Relaxed structures from a DFT study of vanadium on Mo's site beside a vacancy of Se in free-standing monolayer 2H-MoSe2

They can include metastable forms and reference structures, such as a clean host or a free molecule. Learned potentials proposed many of the starting structures, and made any amorphous part.

A slab (Mo35Se71V, charge +2, net moment 1 μB), relaxed in r2SCAN+rVV10:
107
Lattice="19.822 0 0 -9.911 17.1663 0 0 0 19" pbc="T T F"
Se 3.348 1.94 7.814
Se 16.473 1.939 7.815
Se -1.699 4.798 7.83
Se 1.698 4.798 7.83
Se -8.244 16.144 7.776
Se 8.243 16.144 7.779
Se 6.627 1.92 7.873
Se 9.911 1.911 7.889
Se 13.194 1.92 7.875
Se 4.972 4.782 7.896
Se 8.264 4.776 7.896
Se 11.558 4.776 7.897
Se 14.849 4.782 7.898
Se -3.317 7.641 7.887
Se -0.001 7.613 7.893
Se 3.316 7.641 7.887
Se 6.615 7.632 7.899
Se 9.91 7.625 7.9
Se 13.206 7.632 7.899
Se -4.954 10.481 7.89
Se -1.654 10.486 7.888
Se 1.653 10.486 7.888
Se 4.953 10.481 7.89
Se 8.255 10.475 7.89
Se 11.566 10.475 7.89
Se -6.596 13.32 7.865
Se -3.3 13.347 7.878
Se 0 13.347 7.884
Se 3.299 13.347 7.88
Se 6.595 13.32 7.866
Se 9.91 13.312 7.868
Se -4.953 16.213 7.864
Se -1.651 16.215 7.879
Se 1.651 16.215 7.88
Se 4.952 16.213 7.867
Se -0.001 1.823 8.245
V 9.911 16.9 9.365
Mo 3.266 0.036 9.473
Mo 6.602 0.013 9.529
Mo 9.911 0 9.543
Mo 13.219 0.014 9.531
Mo 16.555 0.036 9.476
Mo 1.76 2.942 9.476
Mo 4.966 2.853 9.534
Mo 8.263 2.865 9.55
Mo 14.856 2.852 9.536
Mo 18.06 2.943 9.477
Mo 0 5.657 9.518
Mo 3.302 5.737 9.55
Mo -1.66 8.575 9.546
Mo 1.658 8.575 9.546
Mo -6.605 11.437 9.547
Mo -3.307 11.444 9.547
Mo -0.001 11.438 9.545
Mo 3.306 11.444 9.547
Mo 6.603 11.436 9.548
Mo 9.91 11.429 9.544
Mo -8.251 14.296 9.506
Mo -4.965 14.3 9.526
Mo -1.654 14.308 9.539
Mo 1.653 14.308 9.54
Mo 4.964 14.3 9.528
Mo 8.25 14.296 9.508
Mo 11.558 2.865 9.551
Mo -3.303 5.737 9.551
Mo 6.615 5.729 9.558
Mo 9.91 5.722 9.561
Mo 13.206 5.729 9.559
Mo 4.958 8.582 9.557
Mo 8.263 8.582 9.56
Mo 11.558 8.582 9.56
Mo 14.863 8.582 9.557
Se -8.321 16.261 11.109
Se 8.321 16.261 11.111
Se 3.271 1.913 11.173
Se 6.609 1.905 11.202
Se 9.91 1.902 11.209
Se 13.212 1.906 11.204
Se 16.552 1.913 11.175
Se -1.65 4.747 11.199
Se 1.649 4.746 11.198
Se 4.959 4.764 11.199
Se 8.26 4.766 11.219
Se 11.561 4.766 11.22
Se 14.862 4.764 11.2
Se -3.305 7.634 11.216
Se -0.001 7.587 11.181
Se 3.304 7.634 11.215
Se 6.61 7.633 11.221
Se 9.91 7.627 11.224
Se 13.211 7.633 11.222
Se -4.954 10.494 11.213
Se -1.653 10.486 11.205
Se 1.651 10.486 11.205
Se 4.953 10.493 11.213
Se 8.257 10.493 11.214
Se 11.564 10.493 11.214
Se -6.616 13.359 11.19
Se -3.312 13.362 11.197
Se -0.001 13.353 11.199
Se 3.31 13.362 11.198
Se 6.615 13.359 11.192
Se 9.911 13.358 11.173
Se -4.999 16.235 11.155
Se -1.664 16.217 11.196
Se 1.662 16.217 11.197
Se 4.997 16.235 11.157

A slab (Mo35Se71V, charge +2, net moment 3 μB), relaxed in r2SCAN+rVV10:
107
Lattice="19.822 0 0 -9.911 17.1663 0 0 0 19" pbc="T T F"
Se 3.313 1.93 7.813
Se 16.507 1.93 7.814
Se -1.676 4.776 7.81
Se 1.674 4.777 7.809
Se -8.268 16.184 7.784
Se 8.266 16.184 7.783
Se 6.61 1.919 7.867
Se 9.91 1.916 7.88
Se 13.21 1.919 7.867
Se 4.96 4.777 7.881
Se 8.261 4.773 7.891
Se 11.558 4.773 7.891
Se 14.86 4.777 7.881
Se -3.314 7.629 7.878
Se -0.001 7.623 7.876
Se 3.312 7.63 7.877
Se 6.609 7.63 7.89
Se 9.91 7.629 7.891
Se 13.211 7.63 7.89
Se -4.957 10.487 7.881
Se -1.654 10.488 7.879
Se 1.652 10.488 7.879
Se 4.955 10.487 7.881
Se 8.257 10.48 7.886
Se 11.563 10.48 7.886
Se -6.61 13.338 7.867
Se -3.307 13.348 7.872
Se 3.305 13.349 7.872
Se 6.608 13.338 7.867
Se 9.91 13.328 7.853
Se -0.001 13.352 7.874
Se -4.952 16.215 7.85
Se -1.651 16.216 7.875
Se 1.649 16.216 7.876
Se 4.951 16.215 7.851
Se -0.001 1.851 7.952
Mo -1.672 2.907 9.449
Mo 1.67 2.909 9.448
V 9.909 17.029 9.37
Mo 3.272 0.021 9.47
Mo 6.595 0.013 9.522
Mo 9.91 0.009 9.536
Mo 13.225 0.013 9.523
Mo 16.548 0.021 9.47
Mo 4.944 2.856 9.524
Mo 8.254 2.859 9.543
Mo 11.566 2.859 9.543
Mo 14.875 2.856 9.524
Mo -3.287 5.713 9.532
Mo -0.001 5.665 9.498
Mo 3.285 5.713 9.532
Mo 6.605 5.723 9.548
Mo 13.215 5.723 9.549
Mo -4.955 8.583 9.546
Mo -1.659 8.574 9.534
Mo 1.657 8.574 9.533
Mo 4.953 8.583 9.546
Mo -3.307 11.444 9.539
Mo -0.001 11.444 9.536
Mo 3.305 11.444 9.539
Mo 6.605 11.441 9.54
Mo 9.91 11.447 9.538
Mo 13.215 11.441 9.54
Mo -4.965 14.314 9.521
Mo -1.657 14.305 9.533
Mo 1.654 14.305 9.533
Mo 4.963 14.314 9.521
Mo 8.276 14.315 9.504
Mo 11.544 14.314 9.503
Mo 9.91 5.727 9.554
Mo 8.259 8.58 9.552
Mo 11.56 8.58 9.552
Se 3.229 1.911 11.146
Se 16.59 1.911 11.146
Se -8.333 16.296 11.101
Se 8.332 16.296 11.101
Se 6.588 1.906 11.193
Se 9.91 1.907 11.203
Se 13.231 1.906 11.194
Se -1.62 4.717 11.176
Se 1.618 4.717 11.176
Se 4.942 4.761 11.19
Se 8.255 4.764 11.208
Se 11.564 4.764 11.208
Se 14.878 4.761 11.191
Se -3.298 7.617 11.199
Se -0.001 7.59 11.169
Se 3.296 7.617 11.198
Se 6.602 7.629 11.211
Se 9.91 7.631 11.217
Se 13.218 7.629 11.211
Se -4.955 10.496 11.205
Se -1.651 10.484 11.195
Se 1.649 10.484 11.195
Se 4.953 10.496 11.204
Se 8.258 10.496 11.204
Se 11.562 10.496 11.204
Se -6.626 13.374 11.178
Se -3.317 13.362 11.19
Se -0.001 13.355 11.194
Se 3.315 13.362 11.19
Se 6.624 13.374 11.178
Se 9.91 13.369 11.182
Se -4.996 16.237 11.159
Se -1.664 16.218 11.186
Se 1.662 16.218 11.187
Se 4.994 16.237 11.159

A slab (Mo35Se71V, charge +2, net moment 5 μB), relaxed in r2SCAN+rVV10:
107
Lattice="19.822 0 0 -9.911 17.1663 0 0 0 19" pbc="T T F"
Se 3.311 1.92 7.837
Se 16.51 1.92 7.84
Se -1.679 4.808 7.803
Se 1.678 4.808 7.802
Se 9.911 13.329 7.842
Se -8.193 16.16 7.779
Se 8.192 16.161 7.78
Se 6.612 1.917 7.883
Se 9.911 1.915 7.897
Se 13.21 1.917 7.885
Se 4.961 4.777 7.888
Se 8.262 4.77 7.901
Se 11.559 4.77 7.902
Se 14.86 4.776 7.89
Se -3.316 7.634 7.887
Se -0.001 7.639 7.882
Se 3.315 7.635 7.886
Se 6.608 7.626 7.892
Se 9.911 7.625 7.899
Se 13.213 7.625 7.894
Se -4.952 10.482 7.889
Se -1.65 10.491 7.885
Se 1.649 10.491 7.885
Se 4.951 10.483 7.889
Se 8.258 10.474 7.886
Se 11.564 10.474 7.886
Se -6.583 13.318 7.859
Se -3.295 13.344 7.884
Se 3.295 13.344 7.884
Se 6.583 13.319 7.86
Se 0 13.353 7.889
Se -4.917 16.206 7.856
Se -1.642 16.216 7.889
Se 1.642 16.216 7.89
Se 4.917 16.207 7.858
Se -0.001 1.876 7.956
V 9.911 16.986 9.311
Mo 6.608 0.007 9.539
Mo 13.213 0.007 9.541
Mo 4.945 2.862 9.534
Mo 14.877 2.862 9.536
Mo -1.654 2.974 9.454
Mo 1.653 2.973 9.452
Mo -3.287 5.717 9.543
Mo -0.001 5.684 9.504
Mo 3.286 5.717 9.541
Mo -1.66 8.581 9.542
Mo 1.659 8.582 9.542
Mo -3.3 11.439 9.548
Mo 0 11.443 9.548
Mo 3.299 11.439 9.548
Mo 6.608 11.436 9.542
Mo 13.213 11.436 9.542
Mo 9.911 11.452 9.533
Mo -8.248 14.284 9.49
Mo -4.957 14.31 9.527
Mo -1.654 14.305 9.547
Mo 1.653 14.305 9.548
Mo 4.957 14.31 9.529
Mo 8.248 14.284 9.49
Mo -6.591 17.154 9.484
Mo 6.591 17.154 9.486
Mo 9.911 0.009 9.554
Mo 8.254 2.86 9.557
Mo 11.567 2.86 9.558
Mo 6.606 5.724 9.557
Mo 9.911 5.724 9.562
Mo 13.216 5.724 9.558
Mo 4.959 8.581 9.553
Mo 8.254 8.578 9.556
Mo 11.567 8.578 9.556
Mo 14.862 8.581 9.554
Se 3.216 1.91 11.134
Se 16.605 1.91 11.136
Se -8.314 16.271 11.083
Se 8.316 16.271 11.083
Se 6.587 1.908 11.205
Se 9.91 1.911 11.218
Se 13.234 1.908 11.207
Se -1.616 4.747 11.2
Se 1.616 4.746 11.199
Se 4.942 4.763 11.2
Se 8.256 4.766 11.219
Se 11.565 4.767 11.219
Se 14.879 4.764 11.202
Se -3.301 7.624 11.206
Se 0 7.604 11.178
Se 3.3 7.623 11.205
Se 6.604 7.628 11.22
Se 9.91 7.632 11.218
Se 13.217 7.629 11.221
Se -4.956 10.494 11.209
Se -1.649 10.485 11.208
Se 1.649 10.485 11.208
Se 4.956 10.494 11.209
Se 8.264 10.496 11.204
Se 11.557 10.496 11.204
Se -6.617 13.361 11.184
Se -3.313 13.354 11.2
Se 0 13.353 11.208
Se 3.312 13.354 11.201
Se 6.617 13.361 11.184
Se 9.911 13.378 11.168
Se -4.967 16.222 11.18
Se -1.656 16.216 11.206
Se 1.655 16.215 11.207
Se 4.967 16.222 11.182

A slab (Mo35Se71V, net moment 1 μB), relaxed in r2SCAN+rVV10:
107
Lattice="19.822 0 0 -9.911 17.1663 0 0 0 19" pbc="T T F"
Se 3.313 1.936 7.807
Se 16.508 1.935 7.809
Se -1.674 4.76 7.818
Se 1.673 4.761 7.816
Se -8.28 16.186 7.795
Se 8.279 16.186 7.796
Se -0.001 1.845 7.906
Se 6.611 1.916 7.867
Se 9.911 1.912 7.882
Se 13.211 1.916 7.869
Se 4.961 4.776 7.876
Se 8.261 4.774 7.887
Se 11.561 4.773 7.888
Se 14.86 4.775 7.878
Se -3.31 7.626 7.875
Se 0 7.619 7.867
Se 3.309 7.627 7.874
Se 6.61 7.631 7.887
Se 9.911 7.631 7.893
Se 13.212 7.631 7.888
Se -4.957 10.485 7.882
Se -1.653 10.485 7.874
Se 1.653 10.485 7.874
Se 4.956 10.485 7.882
Se 8.258 10.486 7.884
Se 11.563 10.486 7.884
Se -6.605 13.338 7.857
Se -3.304 13.348 7.87
Se 0 13.349 7.874
Se 3.304 13.348 7.871
Se 6.604 13.339 7.858
Se 9.91 13.338 7.863
Se -4.96 16.214 7.85
Se -1.652 16.214 7.869
Se 1.652 16.215 7.87
Se 4.959 16.214 7.852
Mo -1.652 2.868 9.442
Mo 1.652 2.869 9.44
V 9.911 17.082 9.372
Mo 3.269 0.037 9.462
Mo 6.598 0.005 9.517
Mo 9.911 0 9.531
Mo 13.224 0.005 9.519
Mo 16.552 0.037 9.464
Mo 4.944 2.859 9.517
Mo 8.254 2.862 9.537
Mo 11.568 2.862 9.539
Mo 14.878 2.859 9.52
Mo -3.29 5.712 9.527
Mo 0 5.67 9.49
Mo 3.289 5.712 9.525
Mo 6.605 5.724 9.542
Mo 9.911 5.722 9.548
Mo 13.216 5.724 9.544
Mo -4.953 8.578 9.541
Mo -1.654 8.571 9.527
Mo 1.653 8.571 9.527
Mo 4.952 8.578 9.541
Mo 8.257 8.585 9.547
Mo 11.564 8.585 9.548
Mo -6.608 11.448 9.535
Mo -3.303 11.443 9.532
Mo 0 11.438 9.53
Mo 3.302 11.442 9.533
Mo 6.607 11.448 9.536
Mo 9.911 11.445 9.535
Mo -8.254 14.311 9.5
Mo -4.967 14.307 9.515
Mo -1.656 14.307 9.526
Mo 1.655 14.307 9.527
Mo 4.967 14.307 9.516
Mo 8.254 14.311 9.501
Se 3.23 1.911 11.14
Se 16.592 1.91 11.142
Se -5.004 16.237 11.145
Se 5.004 16.237 11.148
Se -8.339 16.298 11.085
Se 8.339 16.298 11.086
Se 6.588 1.903 11.182
Se 9.91 1.904 11.191
Se 13.233 1.903 11.184
Se -1.617 4.703 11.155
Se 1.618 4.703 11.154
Se 4.942 4.759 11.183
Se 8.254 4.764 11.201
Se 11.567 4.765 11.202
Se 14.88 4.759 11.186
Se -3.293 7.614 11.191
Se 0 7.584 11.162
Se 3.293 7.614 11.189
Se 6.602 7.629 11.203
Se 9.911 7.632 11.205
Se 13.219 7.63 11.204
Se -4.954 10.494 11.193
Se -1.65 10.481 11.186
Se 1.649 10.481 11.186
Se 4.953 10.494 11.193
Se 8.258 10.501 11.198
Se 11.563 10.502 11.198
Se -6.619 13.374 11.179
Se -3.315 13.361 11.18
Se -0.001 13.352 11.182
Se 3.313 13.36 11.181
Se 6.619 13.374 11.18
Se 9.911 13.379 11.167
Se -1.665 16.216 11.181
Se 1.663 16.216 11.182

A slab (Mo35Se71V, net moment 3 μB), relaxed in r2SCAN+rVV10:
107
Lattice="19.822 0 0 -9.911 17.1663 0 0 0 19" pbc="T T F"
Se 3.317 1.932 7.844
Se 16.5 1.904 7.834
Se -1.672 4.83 7.794
Se 1.677 4.768 7.845
Se -8.219 16.163 7.768
Se 8.215 16.175 7.806
Se -0.008 1.853 7.945
Se 6.612 1.917 7.897
Se 9.908 1.912 7.91
Se 13.205 1.914 7.891
Se 4.961 4.775 7.907
Se 8.26 4.773 7.917
Se 11.56 4.772 7.914
Se 14.86 4.777 7.893
Se -3.313 7.645 7.897
Se 0.006 7.639 7.891
Se 3.31 7.628 7.901
Se 6.609 7.628 7.915
Se 9.911 7.627 7.918
Se 13.212 7.632 7.91
Se -4.954 10.489 7.905
Se -1.652 10.494 7.9
Se 1.652 10.49 7.902
Se 4.952 10.48 7.906
Se 8.257 10.479 7.906
Se 11.567 10.481 7.905
Se -6.595 13.331 7.881
Se -3.299 13.349 7.897
Se 3.295 13.342 7.897
Se 6.596 13.326 7.878
Se 9.916 13.327 7.866
Se -0.001 13.35 7.903
Se -4.94 16.212 7.874
Se -1.649 16.214 7.9
Se 1.643 16.213 7.901
Se 4.921 16.196 7.865
V 9.977 17.004 9.342
Mo -1.659 2.981 9.422
Mo 3.289 0.023 9.485
Mo 6.604 0.005 9.548
Mo 13.217 0.004 9.545
Mo 1.648 2.88 9.47
Mo 4.947 2.859 9.548
Mo 14.877 2.86 9.531
Mo -3.287 5.722 9.538
Mo -0.001 5.691 9.511
Mo -8.259 14.307 9.508
Mo -4.961 14.308 9.54
Mo 4.954 14.304 9.539
Mo 8.265 14.298 9.506
Mo 6.589 17.146 9.491
Mo 9.908 0.002 9.562
Mo 8.255 2.863 9.568
Mo 11.567 2.86 9.565
Mo 3.289 5.716 9.556
Mo 6.605 5.723 9.573
Mo 9.911 5.722 9.576
Mo 13.221 5.725 9.564
Mo -4.956 8.585 9.565
Mo -1.653 8.582 9.551
Mo 1.657 8.579 9.554
Mo 4.952 8.577 9.569
Mo 8.259 8.582 9.573
Mo 11.564 8.582 9.571
Mo -6.604 11.444 9.559
Mo -3.303 11.445 9.56
Mo -0.001 11.442 9.56
Mo 3.303 11.44 9.561
Mo 6.603 11.439 9.557
Mo 9.913 11.444 9.552
Mo -1.654 14.307 9.558
Mo 1.651 14.304 9.558
Se 16.616 1.91 11.126
Se -8.323 16.294 11.123
Se 8.327 16.285 11.084
Se 3.231 1.907 11.162
Se 6.59 1.903 11.214
Se 9.912 1.906 11.223
Se 13.241 1.908 11.206
Se -1.615 4.738 11.195
Se 1.613 4.714 11.182
Se 4.941 4.759 11.213
Se 8.256 4.766 11.231
Se 11.572 4.766 11.225
Se 14.889 4.758 11.199
Se -3.296 7.619 11.209
Se 0.002 7.599 11.188
Se 3.293 7.617 11.22
Se 6.604 7.63 11.231
Se 9.912 7.631 11.232
Se 13.22 7.629 11.227
Se -4.955 10.496 11.221
Se -1.651 10.485 11.215
Se 1.65 10.484 11.216
Se 4.955 10.492 11.221
Se 8.261 10.501 11.218
Se 11.562 10.5 11.219
Se -6.625 13.376 11.195
Se -3.315 13.361 11.21
Se -0.002 13.352 11.216
Se 3.311 13.355 11.211
Se 6.625 13.369 11.193
Se 9.916 13.378 11.182
Se -4.994 16.234 11.176
Se -1.663 16.216 11.214
Se 1.659 16.216 11.212
Se 4.971 16.217 11.187

A slab (Mo35Se71V, net moment 5 μB), relaxed in r2SCAN+rVV10:
107
Lattice="19.822 0 0 -9.911 17.1663 0 0 0 19" pbc="T T F"
Se 3.345 1.888 7.806
Se 16.476 1.888 7.807
Se -1.669 4.849 7.785
Se 1.668 4.849 7.785
Se -8.193 16.164 7.786
Se 8.193 16.165 7.787
Se 6.625 1.91 7.873
Se 9.91 1.909 7.891
Se 13.196 1.91 7.873
Se 4.963 4.778 7.875
Se 8.262 4.772 7.894
Se 11.558 4.772 7.894
Se 14.858 4.778 7.875
Se 6.609 7.633 7.895
Se 9.91 7.628 7.899
Se 13.211 7.633 7.895
Se -3.314 7.651 7.882
Se -0.001 7.658 7.879
Se 3.313 7.652 7.882
Se -4.952 10.488 7.894
Se -1.652 10.5 7.892
Se 1.651 10.499 7.892
Se 4.951 10.488 7.894
Se 8.255 10.481 7.893
Se 11.566 10.481 7.893
Se -6.593 13.325 7.872
Se -3.293 13.342 7.888
Se 3.292 13.342 7.888
Se 6.591 13.325 7.872
Se 9.91 13.326 7.853
Se -0.001 13.35 7.894
Se -4.911 16.19 7.855
Se -1.641 16.209 7.888
Se 1.64 16.209 7.888
Se 4.91 16.19 7.856
Se -0.001 1.88 7.959
V 9.911 16.992 9.321
Mo 1.718 2.967 9.398
Mo 18.103 2.967 9.398
Mo 6.612 0.003 9.533
Mo 9.91 0.003 9.549
Mo 13.209 0.003 9.534
Mo 4.952 2.853 9.512
Mo 8.259 2.86 9.547
Mo 11.562 2.86 9.547
Mo 14.868 2.853 9.513
Mo -3.294 5.729 9.52
Mo -0.001 5.717 9.5
Mo 3.293 5.729 9.52
Mo 6.604 5.723 9.546
Mo 13.216 5.723 9.546
Mo -1.656 8.59 9.542
Mo 1.655 8.59 9.542
Mo -6.603 11.439 9.548
Mo 6.602 11.439 9.548
Mo 9.91 11.445 9.54
Mo -4.95 14.302 9.532
Mo 4.949 14.302 9.532
Mo 8.263 14.296 9.498
Mo 11.558 14.296 9.498
Mo -6.574 17.143 9.483
Mo 6.574 17.144 9.484
Mo 9.91 5.722 9.555
Mo -4.958 8.585 9.552
Mo 4.956 8.585 9.552
Mo 8.259 8.581 9.556
Mo 11.562 8.581 9.556
Mo -3.303 11.443 9.553
Mo -0.001 11.446 9.554
Mo 3.302 11.444 9.553
Mo -1.651 14.305 9.55
Mo 1.65 14.305 9.55
Se 3.232 1.903 11.125
Se 16.589 1.904 11.126
Se -8.308 16.285 11.089
Se 8.307 16.285 11.089
Se 6.589 1.91 11.191
Se 9.91 1.909 11.208
Se 13.232 1.91 11.191
Se -1.626 4.735 11.166
Se 1.625 4.735 11.166
Se 4.935 4.757 11.178
Se 8.252 4.766 11.207
Se 11.568 4.766 11.207
Se 14.886 4.757 11.178
Se -3.299 7.619 11.198
Se -0.001 7.614 11.179
Se 3.298 7.619 11.198
Se 6.604 7.625 11.211
Se 9.91 7.628 11.215
Se 13.217 7.625 11.211
Se -4.956 10.492 11.212
Se -1.652 10.488 11.21
Se 1.651 10.488 11.21
Se 4.955 10.492 11.212
Se 8.26 10.496 11.206
Se 11.56 10.496 11.206
Se -6.623 13.367 11.184
Se -3.309 13.355 11.204
Se -0.001 13.354 11.211
Se 3.308 13.355 11.205
Se 6.622 13.368 11.184
Se 9.911 13.374 11.174
Se -4.958 16.214 11.179
Se -1.656 16.218 11.203
Se 1.655 16.218 11.203
Se 4.957 16.214 11.179

A slab (Mo35Se71V, charge +1, net moment 2 μB), relaxed in r2SCAN+rVV10:
107
Lattice="19.822 0 0 -9.911 17.1663 0 0 0 19" pbc="T T F"
Se 3.314 1.937 7.817
Se 16.509 1.934 7.816
Se -1.675 4.772 7.817
Se 1.677 4.769 7.821
Se -8.269 16.186 7.784
Se 8.268 16.185 7.788
Se 0.001 1.846 7.931
Se 6.614 1.918 7.872
Se 9.911 1.913 7.887
Se 13.208 1.919 7.871
Se 4.963 4.774 7.885
Se 8.261 4.774 7.894
Se 11.561 4.774 7.895
Se 14.859 4.774 7.885
Se -3.31 7.628 7.882
Se 0 7.619 7.877
Se 3.31 7.628 7.881
Se 6.612 7.63 7.895
Se 9.911 7.627 7.898
Se 13.211 7.63 7.894
Se -4.957 10.484 7.887
Se -1.655 10.487 7.882
Se 1.654 10.487 7.882
Se 4.956 10.483 7.886
Se 8.257 10.481 7.889
Se 11.565 10.48 7.889
Se -6.609 13.339 7.868
Se -3.304 13.349 7.876
Se -0.001 13.349 7.879
Se 3.303 13.348 7.875
Se 6.609 13.338 7.867
Se 9.912 13.327 7.856
Se -4.955 16.214 7.855
Se -1.652 16.216 7.877
Se 1.651 16.216 7.877
Se 4.951 16.212 7.853
Mo -1.659 2.893 9.447
V 9.917 17.046 9.365
Mo 3.268 0.029 9.47
Mo 6.597 0.01 9.525
Mo 9.911 0.001 9.538
Mo 13.226 0.011 9.524
Mo 16.548 0.024 9.469
Mo 1.661 2.887 9.451
Mo 4.948 2.855 9.526
Mo 8.256 2.863 9.546
Mo 11.566 2.862 9.546
Mo 14.876 2.854 9.525
Mo -3.289 5.712 9.534
Mo 0 5.665 9.499
Mo 3.29 5.715 9.535
Mo -4.954 8.578 9.549
Mo -1.654 8.574 9.535
Mo 1.655 8.572 9.535
Mo 4.954 8.578 9.549
Mo -6.607 11.444 9.542
Mo -3.307 11.445 9.54
Mo 0 11.439 9.538
Mo 3.307 11.445 9.54
Mo 6.606 11.443 9.542
Mo 9.911 11.444 9.54
Mo -4.965 14.311 9.522
Mo -1.655 14.308 9.534
Mo 1.654 14.307 9.534
Mo 4.964 14.31 9.521
Mo 8.275 14.314 9.503
Mo 11.545 14.315 9.504
Mo 6.606 5.724 9.552
Mo 9.911 5.721 9.557
Mo 13.217 5.724 9.551
Mo 8.261 8.583 9.555
Mo 11.561 8.582 9.555
Se 3.23 1.913 11.148
Se 16.597 1.911 11.145
Se -8.337 16.301 11.097
Se 8.334 16.299 11.094
Se 6.592 1.904 11.194
Se 9.911 1.904 11.201
Se 13.231 1.905 11.193
Se -1.62 4.713 11.171
Se 1.622 4.712 11.17
Se 4.944 4.758 11.192
Se 8.255 4.765 11.211
Se 11.568 4.764 11.21
Se 14.879 4.757 11.192
Se -3.294 7.616 11.199
Se 0 7.585 11.17
Se 3.294 7.617 11.2
Se 6.604 7.63 11.212
Se 9.911 7.628 11.216
Se 13.218 7.629 11.212
Se -4.955 10.494 11.203
Se -1.652 10.484 11.195
Se 1.652 10.483 11.194
Se 4.954 10.493 11.203
Se 8.258 10.498 11.205
Se 11.564 10.498 11.205
Se -6.626 13.376 11.179
Se -3.314 13.363 11.19
Se 0 13.353 11.192
Se 3.314 13.362 11.19
Se 6.626 13.375 11.179
Se 9.911 13.369 11.18
Se -5.001 16.237 11.156
Se -1.665 16.218 11.189
Se 1.665 16.217 11.188
Se 4.997 16.235 11.157

A slab (Mo35Se71V, charge +1, net moment 4 μB), relaxed in r2SCAN+rVV10:
107
Lattice="19.822 0 0 -9.911 17.1663 0 0 0 19" pbc="T T F"
Se 3.309 1.922 7.845
Se 16.512 1.921 7.845
Se -1.68 4.809 7.815
Se 1.679 4.807 7.816
Se 9.91 13.319 7.844
Se -8.193 16.164 7.773
Se 8.191 16.165 7.774
Se 6.613 1.919 7.892
Se 9.91 1.914 7.905
Se 13.208 1.919 7.892
Se 4.961 4.777 7.897
Se 8.261 4.772 7.911
Se 11.56 4.772 7.911
Se 14.86 4.777 7.897
Se -3.315 7.636 7.895
Se 0 7.639 7.889
Se 3.313 7.636 7.895
Se 6.61 7.628 7.905
Se 9.91 7.624 7.907
Se 13.211 7.628 7.905
Se -4.952 10.481 7.895
Se -1.652 10.492 7.895
Se 1.651 10.492 7.895
Se 4.95 10.481 7.895
Se 8.254 10.474 7.893
Se 11.567 10.474 7.893
Se -6.592 13.322 7.87
Se -3.295 13.344 7.89
Se 3.294 13.344 7.89
Se 6.591 13.322 7.87
Se 0 13.351 7.897
Se -4.92 16.204 7.863
Se -1.645 16.216 7.897
Se 1.643 16.216 7.897
Se 4.918 16.203 7.863
Se -0.001 1.868 7.967
V 9.911 16.962 9.307
Mo 6.604 0.009 9.545
Mo 13.217 0.008 9.545
Mo 4.943 2.861 9.541
Mo 14.878 2.861 9.54
Mo -1.649 2.971 9.461
Mo 1.648 2.969 9.462
Mo -3.291 5.72 9.549
Mo -0.001 5.688 9.511
Mo 3.29 5.719 9.549
Mo -1.657 8.581 9.549
Mo 1.655 8.581 9.549
Mo -6.604 11.436 9.547
Mo 6.602 11.436 9.547
Mo 9.91 11.443 9.537
Mo -4.957 14.306 9.532
Mo 4.956 14.306 9.532
Mo 8.267 14.298 9.49
Mo 11.554 14.298 9.49
Mo -6.593 17.155 9.487
Mo 6.591 17.154 9.487
Mo 9.91 0.006 9.56
Mo 8.256 2.862 9.564
Mo 11.565 2.862 9.564
Mo 6.603 5.724 9.565
Mo 9.91 5.724 9.57
Mo 13.218 5.724 9.565
Mo 4.957 8.581 9.561
Mo 8.26 8.58 9.563
Mo 11.561 8.58 9.563
Mo 14.864 8.582 9.561
Mo -3.305 11.442 9.554
Mo 0 11.443 9.555
Mo 3.304 11.442 9.554
Mo -1.653 14.306 9.554
Mo 1.652 14.306 9.554
Se 3.216 1.909 11.139
Se 16.605 1.909 11.138
Se -8.32 16.279 11.088
Se 8.32 16.279 11.088
Se 6.587 1.909 11.21
Se 9.91 1.909 11.223
Se 13.233 1.909 11.21
Se -1.618 4.748 11.204
Se 1.617 4.748 11.204
Se 4.941 4.762 11.207
Se 8.254 4.768 11.225
Se 11.566 4.768 11.225
Se 14.88 4.762 11.207
Se -3.3 7.625 11.211
Se 0 7.605 11.186
Se 3.299 7.625 11.211
Se 6.606 7.631 11.224
Se 9.91 7.632 11.227
Se 13.215 7.632 11.224
Se -4.957 10.494 11.216
Se -1.652 10.487 11.211
Se 1.651 10.487 11.211
Se 4.956 10.494 11.216
Se 8.261 10.499 11.208
Se 11.559 10.499 11.208
Se -6.629 13.367 11.18
Se -3.314 13.356 11.205
Se -0.001 13.352 11.212
Se 3.313 13.356 11.205
Se 6.628 13.367 11.18
Se 9.911 13.372 11.171
Se -4.972 16.219 11.183
Se -1.659 16.216 11.21
Se 1.658 16.216 11.21
Se 4.971 16.219 11.183
